Relaxed crystal structures

AgNbO3 (R3c), relaxed in LAK:
{"group": "R3c", "cell": {"a": 5.621, "c": 14.052}, "sites": [["Ag", "6a", 0, 0, 0.273], ["Nb", "6a", 0, 0, 0.0278], ["O", "18b", 0.1089, 0.3322, 0.0918]]}
